Relaxed crystal structures

Ag2HgSiSe3S (P1), relaxed in r2SCAN:
{"group": "P1", "cell": {"a": 6.059, "b": 5.873, "c": 6.948, "alpha": 65.22, "beta": 64.33, "gamma": 90.19}, "sites": [["Ag", "1a", 0, 0, 0], ["Ag", "1a", 0.7732, 0.1359, 0.4339], ["Hg", "1a", 0.2644, 0.6262, 0.5107], ["Si", "1a", 0.501, 0.4301, -0.014], ["S", "1a", 0.207, 0.0909, 0.2177], ["Se", "1a", 0.6477, 0.5486, 0.1923], ["Se", "1a", 0.3745, 0.7717, 0.7768], ["Se", "1a", 0.8213, 0.3212, 0.7306]]}

SrSiN2 (Cmce), relaxed in r2SCAN:
{"group": "Cmce", "cell": {"a": 5.497, "b": 11.045, "c": 7.234}, "sites": [["Sr", "8f", 0, 0.1694, 0.0677], ["Si", "8f", 0, 0.0549, 0.6412], ["N", "8e", 0.25, 0.387, 0.25], ["N", "8f", 0, 0.102, 0.4071]]}
